Relaxed structures from a DFT study of Ti(CH2) adsorbed on Si-terminated C49-TiSi2(021) (axes a < c < b)

They can include metastable forms and reference structures, such as a clean host or a free molecule. Learned potentials proposed many of the starting structures, and made any amorphous part.

A slab (CH2Si60Ti31), relaxed in rev-vdW-DF2 with the first 50 atoms held:
94
Lattice="11.7086 0 0 -1.6479 11.592 0 0 0 25" pbc="T T F"
Si 1.822 2.099 6
Si 10.859 4.418 6
Si 8.188 6.736 6
Si 5.517 9.055 6
Si 2.845 11.373 6
Si 8.806 2.053 6.371
Si 6.135 4.371 6.371
Si 3.464 6.689 6.371
Si 0.793 9.008 6.371
Si 9.83 11.326 6.371
Ti 7.108 0.096 7.026
Ti 4.437 2.414 7.026
Ti 1.766 4.732 7.026
Ti -0.906 7.051 7.026
Ti 8.132 9.369 7.026
Ti 11.299 2.226 7.299
Ti 8.627 4.544 7.299
Ti 5.956 6.863 7.299
Ti 3.285 9.181 7.299
Ti 0.614 11.499 7.299
Si 9.6 0.269 7.954
Si 6.929 2.587 7.954
Si 4.258 4.906 7.954
Si 1.586 7.224 7.954
Si -1.085 9.543 7.954
Si 4.876 0.222 8.325
Si 2.205 2.541 8.325
Si -0.466 4.859 8.325
Si 8.571 7.177 8.325
Si 5.9 9.496 8.325
Si 0.732 0.844 9.162
Si 9.77 3.162 9.162
Si 7.098 5.481 9.162
Si 4.427 7.799 9.162
Si 1.756 10.117 9.162
Si 7.717 0.797 9.533
Si 5.045 3.115 9.533
Si 2.374 5.434 9.533
Si -0.297 7.752 9.533
Si 8.74 10.07 9.533
Ti 3.347 1.158 10.188
Ti 0.676 3.477 10.188
Ti 9.713 5.795 10.188
Ti 7.042 8.114 10.188
Ti 4.371 10.432 10.188
Ti 10.209 0.97 10.46
Ti 7.538 3.289 10.46
Ti 4.866 5.607 10.46
Ti 2.195 7.926 10.46
Ti -0.476 10.244 10.46
Si 5.835 1.338 11.131
Si 3.167 3.657 11.133
Si 0.512 5.963 11.129
Si 9.543 8.279 11.111
Si 6.859 10.62 11.138
Si 1.139 1.321 11.531
Si 10.19 3.622 11.512
Si 7.502 5.945 11.506
Si 4.818 8.237 11.493
Si 2.152 10.605 11.497
Si 8.708 1.939 12.334
Si 6.038 4.264 12.335
Si 3.378 6.571 12.348
Si 0.704 8.889 12.304
Si 9.73 11.224 12.352
Si 7.656 8.806 12.685
Si 3.907 1.833 12.786
Si 1.251 4.131 12.805
Si 10.328 6.44 12.767
Si 4.916 11.114 12.769
Ti 8.593 4.487 13.32
Ti 3.189 9.142 13.294
Ti 11.236 2.139 13.388
Ti 5.962 6.827 13.4
Ti 0.557 11.43 13.353
Ti 10.222 8.952 13.515
Ti 6.442 2.056 13.602
Ti 3.787 4.366 13.608
Ti 1.128 6.681 13.601
Ti 7.417 11.347 13.623
Si 4.735 0.152 14.343
Si 2.124 2.447 14.37
Si -0.548 4.756 14.366
Si 8.576 6.904 14.416
Si 5.463 9.221 14.405
Si 0.881 9.095 14.63
Si 8.871 2.208 14.653
Si 6.235 4.474 14.652
Si 3.574 6.827 14.67
Si 9.846 11.267 14.719
Ti 7.951 9.213 15.124
C 6.338 10.445 15.591
H 5.662 11.305 15.716
H 6.673 10.15 16.621

A slab (CH2Si60Ti31), relaxed in rev-vdW-DF2 with the first 50 atoms held:
94
Lattice="11.7086 0 0 -1.6479 11.592 0 0 0 25" pbc="T T F"
Si 1.822 2.099 6
Si 10.859 4.418 6
Si 8.188 6.736 6
Si 5.517 9.055 6
Si 2.845 11.373 6
Si 8.806 2.053 6.371
Si 6.135 4.371 6.371
Si 3.464 6.689 6.371
Si 0.793 9.008 6.371
Si 9.83 11.326 6.371
Ti 7.108 0.096 7.026
Ti 4.437 2.414 7.026
Ti 1.766 4.732 7.026
Ti -0.906 7.051 7.026
Ti 8.132 9.369 7.026
Ti 11.299 2.226 7.299
Ti 8.627 4.544 7.299
Ti 5.956 6.863 7.299
Ti 3.285 9.181 7.299
Ti 0.614 11.499 7.299
Si 9.6 0.269 7.954
Si 6.929 2.587 7.954
Si 4.258 4.906 7.954
Si 1.586 7.224 7.954
Si -1.085 9.543 7.954
Si 4.876 0.222 8.325
Si 2.205 2.541 8.325
Si -0.466 4.859 8.325
Si 8.571 7.177 8.325
Si 5.9 9.496 8.325
Si 0.732 0.844 9.162
Si 9.77 3.162 9.162
Si 7.098 5.481 9.162
Si 4.427 7.799 9.162
Si 1.756 10.117 9.162
Si 7.717 0.797 9.533
Si 5.045 3.115 9.533
Si 2.374 5.434 9.533
Si -0.297 7.752 9.533
Si 8.74 10.07 9.533
Ti 3.347 1.158 10.188
Ti 0.676 3.477 10.188
Ti 9.713 5.795 10.188
Ti 7.042 8.114 10.188
Ti 4.371 10.432 10.188
Ti 10.209 0.97 10.46
Ti 7.538 3.289 10.46
Ti 4.866 5.607 10.46
Ti 2.195 7.926 10.46
Ti -0.476 10.244 10.46
Si 5.838 1.338 11.139
Si 0.495 5.964 11.147
Si 9.539 8.292 11.136
Si 6.871 10.615 11.141
Si 3.165 3.653 11.161
Si 1.139 1.298 11.507
Si 10.161 3.629 11.505
Si 7.496 5.951 11.48
Si 4.841 8.275 11.515
Si 2.176 10.575 11.484
Si 8.693 1.945 12.327
Si 5.993 4.271 12.329
Si 3.372 6.583 12.34
Si 0.711 8.857 12.323
Si 9.737 11.202 12.326
Si 1.241 4.135 12.71
Si 3.934 1.826 12.785
Si 10.292 6.478 12.776
Si 7.64 8.809 12.809
Si 4.97 11.121 12.806
Ti 11.248 2.175 13.335
Ti 8.511 4.524 13.299
Ti 5.975 6.817 13.316
Ti 3.242 9.176 13.331
Ti 0.611 11.368 13.293
Ti 6.45 2.078 13.612
Ti 3.711 4.391 13.638
Ti 1.124 6.649 13.587
Ti 10.186 9.004 13.608
Ti 7.519 11.363 13.624
Si 4.801 0.136 14.34
Si 8.502 7.097 14.341
Si 2.063 2.028 14.422
Si 10.801 4.677 14.401
Si 5.864 9.457 14.382
Si 8.892 2.221 14.639
Si 6.161 4.513 14.643
Si 0.932 9.047 14.642
Si 9.992 11.444 14.638
Si 3.829 7.025 14.664
Ti 1.294 4.144 15.217
C 2.757 5.685 15.441
H 1.756 6.187 15.71
H 3.17 5.39 16.432

A slab (CH2Si60Ti31), relaxed in rev-vdW-DF2 with the first 50 atoms held:
94
Lattice="11.7086 0 0 -1.6479 11.592 0 0 0 25" pbc="T T F"
Si 1.822 2.099 6
Si 10.859 4.418 6
Si 8.188 6.736 6
Si 5.517 9.055 6
Si 2.845 11.373 6
Si 8.806 2.053 6.371
Si 6.135 4.371 6.371
Si 3.464 6.689 6.371
Si 0.793 9.008 6.371
Si 9.83 11.326 6.371
Ti 7.108 0.096 7.026
Ti 4.437 2.414 7.026
Ti 1.766 4.732 7.026
Ti -0.906 7.051 7.026
Ti 8.132 9.369 7.026
Ti 11.299 2.226 7.299
Ti 8.627 4.544 7.299
Ti 5.956 6.863 7.299
Ti 3.285 9.181 7.299
Ti 0.614 11.499 7.299
Si 9.6 0.269 7.954
Si 6.929 2.587 7.954
Si 4.258 4.906 7.954
Si 1.586 7.224 7.954
Si -1.085 9.543 7.954
Si 4.876 0.222 8.325
Si 2.205 2.541 8.325
Si -0.466 4.859 8.325
Si 8.571 7.177 8.325
Si 5.9 9.496 8.325
Si 0.732 0.844 9.162
Si 9.77 3.162 9.162
Si 7.098 5.481 9.162
Si 4.427 7.799 9.162
Si 1.756 10.117 9.162
Si 7.717 0.797 9.533
Si 5.045 3.115 9.533
Si 2.374 5.434 9.533
Si -0.297 7.752 9.533
Si 8.74 10.07 9.533
Ti 3.347 1.158 10.188
Ti 0.676 3.477 10.188
Ti 9.713 5.795 10.188
Ti 7.042 8.114 10.188
Ti 4.371 10.432 10.188
Ti 10.209 0.97 10.46
Ti 7.538 3.289 10.46
Ti 4.866 5.607 10.46
Ti 2.195 7.926 10.46
Ti -0.476 10.244 10.46
Si 5.849 1.331 11.128
Si 3.168 3.648 11.117
Si 0.49 5.97 11.126
Si 9.534 8.299 11.128
Si 6.864 10.612 11.13
Si 1.139 1.309 11.506
Si 10.157 3.609 11.489
Si 7.505 5.966 11.506
Si 4.847 8.287 11.531
Si 2.177 10.595 11.518
Si 8.713 1.936 12.333
Si 6.053 4.258 12.303
Si 3.388 6.598 12.349
Si 0.7 8.918 12.313
Si 9.736 11.219 12.332
Si 1.275 4.174 12.75
Si 3.953 1.821 12.785
Si 10.277 6.493 12.819
Si 7.614 8.792 12.787
Si 4.951 11.095 12.806
Ti 8.553 4.493 13.307
Ti 0.575 11.459 13.345
Ti 11.269 2.178 13.353
Ti 5.912 6.804 13.364
Ti 3.237 9.12 13.379
Ti 3.851 4.339 13.512
Ti 1.103 6.739 13.505
Ti 6.468 2.048 13.599
Ti 10.157 9.007 13.608
Ti 7.486 11.322 13.604
Si 4.803 0.127 14.36
Si 2.149 2.328 14.392
Si 10.932 4.697 14.358
Si 8.445 7.118 14.352
Si 5.828 9.408 14.365
Si 8.909 2.168 14.649
Si 6.222 4.461 14.629
Si 0.87 9.104 14.636
Si 9.919 11.429 14.648
Si 3.47 6.677 14.734
Ti 1.671 4.658 15.26
C -0.221 4.954 16.122
H -0.332 5.983 16.502
H 11.085 4.194 16.81

A slab (CH2Si60Ti31), relaxed in rev-vdW-DF2 with the first 50 atoms held:
94
Lattice="11.7086 0 0 -1.6479 11.592 0 0 0 25" pbc="T T F"
Si 1.822 2.099 6
Si 10.859 4.418 6
Si 8.188 6.736 6
Si 5.517 9.055 6
Si 2.845 11.373 6
Si 8.806 2.053 6.371
Si 6.135 4.371 6.371
Si 3.464 6.689 6.371
Si 0.793 9.008 6.371
Si 9.83 11.326 6.371
Ti 7.108 0.096 7.026
Ti 4.437 2.414 7.026
Ti 1.766 4.732 7.026
Ti -0.906 7.051 7.026
Ti 8.132 9.369 7.026
Ti 11.299 2.226 7.299
Ti 8.627 4.544 7.299
Ti 5.956 6.863 7.299
Ti 3.285 9.181 7.299
Ti 0.614 11.499 7.299
Si 9.6 0.269 7.954
Si 6.929 2.587 7.954
Si 4.258 4.906 7.954
Si 1.586 7.224 7.954
Si -1.085 9.543 7.954
Si 4.876 0.222 8.325
Si 2.205 2.541 8.325
Si -0.466 4.859 8.325
Si 8.571 7.177 8.325
Si 5.9 9.496 8.325
Si 0.732 0.844 9.162
Si 9.77 3.162 9.162
Si 7.098 5.481 9.162
Si 4.427 7.799 9.162
Si 1.756 10.117 9.162
Si 7.717 0.797 9.533
Si 5.045 3.115 9.533
Si 2.374 5.434 9.533
Si -0.297 7.752 9.533
Si 8.74 10.07 9.533
Ti 3.347 1.158 10.188
Ti 0.676 3.477 10.188
Ti 9.713 5.795 10.188
Ti 7.042 8.114 10.188
Ti 4.371 10.432 10.188
Ti 10.209 0.97 10.46
Ti 7.538 3.289 10.46
Ti 4.866 5.607 10.46
Ti 2.195 7.926 10.46
Ti -0.476 10.244 10.46
Si 5.842 1.335 11.137
Si 3.179 3.652 11.132
Si 0.502 5.965 11.115
Si 9.529 8.291 11.115
Si 6.863 10.616 11.132
Si 1.153 1.317 11.521
Si 10.176 3.631 11.513
Si 7.505 5.949 11.513
Si 4.836 8.283 11.521
Si 2.162 10.585 11.534
Si 8.713 1.948 12.333
Si 6.045 4.263 12.333
Si 3.383 6.581 12.315
Si 0.699 8.9 12.34
Si 9.735 11.231 12.315
Si 3.924 1.817 12.808
Si 1.271 4.137 12.8
Si 10.307 6.479 12.763
Si 7.612 8.795 12.8
Si 4.942 11.096 12.808
Ti 11.261 2.172 13.348
Ti 5.909 6.818 13.348
Ti 8.592 4.504 13.368
Ti 3.22 9.12 13.378
Ti 0.562 11.427 13.378
Ti 1.152 6.677 13.499
Ti 10.143 9.036 13.499
Ti 6.459 2.045 13.614
Ti 3.789 4.369 13.608
Ti 7.487 11.322 13.608
Si 4.8 0.134 14.375
Si 2.124 2.438 14.359
Si -0.536 4.681 14.375
Si 8.405 7.083 14.375
Si 5.809 9.401 14.359
Si 3.521 6.783 14.641
Si 9.915 11.396 14.641
Si 8.891 2.148 14.651
Si 6.218 4.468 14.651
Si 0.79 9.004 14.835
Ti -0.911 7.044 15.346
C 0.24 8.372 16.531
H 1.046 7.906 17.122
H -0.338 9.104 17.119

A slab (CH2Si60Ti31), relaxed in rev-vdW-DF2 with the first 50 atoms held:
94
Lattice="11.7086 0 0 -1.6479 11.592 0 0 0 25" pbc="T T F"
Si 1.822 2.099 6
Si 10.859 4.418 6
Si 8.188 6.736 6
Si 5.517 9.055 6
Si 2.845 11.373 6
Si 8.806 2.053 6.371
Si 6.135 4.371 6.371
Si 3.464 6.689 6.371
Si 0.793 9.008 6.371
Si 9.83 11.326 6.371
Ti 7.108 0.096 7.026
Ti 4.437 2.414 7.026
Ti 1.766 4.732 7.026
Ti -0.906 7.051 7.026
Ti 8.132 9.369 7.026
Ti 11.299 2.226 7.299
Ti 8.627 4.544 7.299
Ti 5.956 6.863 7.299
Ti 3.285 9.181 7.299
Ti 0.614 11.499 7.299
Si 9.6 0.269 7.954
Si 6.929 2.587 7.954
Si 4.258 4.906 7.954
Si 1.586 7.224 7.954
Si -1.085 9.543 7.954
Si 4.876 0.222 8.325
Si 2.205 2.541 8.325
Si -0.466 4.859 8.325
Si 8.571 7.177 8.325
Si 5.9 9.496 8.325
Si 0.732 0.844 9.162
Si 9.77 3.162 9.162
Si 7.098 5.481 9.162
Si 4.427 7.799 9.162
Si 1.756 10.117 9.162
Si 7.717 0.797 9.533
Si 5.045 3.115 9.533
Si 2.374 5.434 9.533
Si -0.297 7.752 9.533
Si 8.74 10.07 9.533
Ti 3.347 1.158 10.188
Ti 0.676 3.477 10.188
Ti 9.713 5.795 10.188
Ti 7.042 8.114 10.188
Ti 4.371 10.432 10.188
Ti 10.209 0.97 10.46
Ti 7.538 3.289 10.46
Ti 4.866 5.607 10.46
Ti 2.195 7.926 10.46
Ti -0.476 10.244 10.46
Si 5.843 1.331 11.137
Si 3.185 3.65 11.124
Si 0.503 5.976 11.112
Si 9.531 8.304 11.124
Si 6.861 10.609 11.137
Si 1.139 1.317 11.503
Si 10.154 3.605 11.487
Si 7.509 5.95 11.502
Si 4.835 8.272 11.517
Si 2.166 10.588 11.517
Si 8.702 1.932 12.333
Si 6.035 4.257 12.318
Si 9.731 11.211 12.318
Si 3.365 6.574 12.353
Si 0.693 8.893 12.353
Si 3.929 1.825 12.805
Si 1.28 4.117 12.778
Si 10.262 6.484 12.779
Si 7.62 8.784 12.805
Si 4.945 11.095 12.82
Ti 11.254 2.157 13.332
Ti 8.565 4.49 13.331
Ti 5.943 6.808 13.321
Ti 0.561 11.478 13.321
Ti 3.244 9.134 13.364
Ti 1.1 6.663 13.542
Ti 6.454 2.048 13.608
Ti 3.795 4.354 13.582
Ti 10.142 9.007 13.582
Ti 7.485 11.315 13.608
Si -0.611 4.692 14.223
Si 4.774 0.128 14.356
Si 2.139 2.433 14.355
Si 8.473 7.097 14.355
Si 5.821 9.382 14.355
Si 8.883 2.141 14.649
Si 6.223 4.465 14.635
Si 9.91 11.426 14.635
Si 3.678 6.827 14.717
Si 0.897 9.239 14.718
C 0.273 5.714 15.563
Ti 1.647 7.294 15.957
H 0.86 4.993 16.181
H -0.526 6.197 16.174
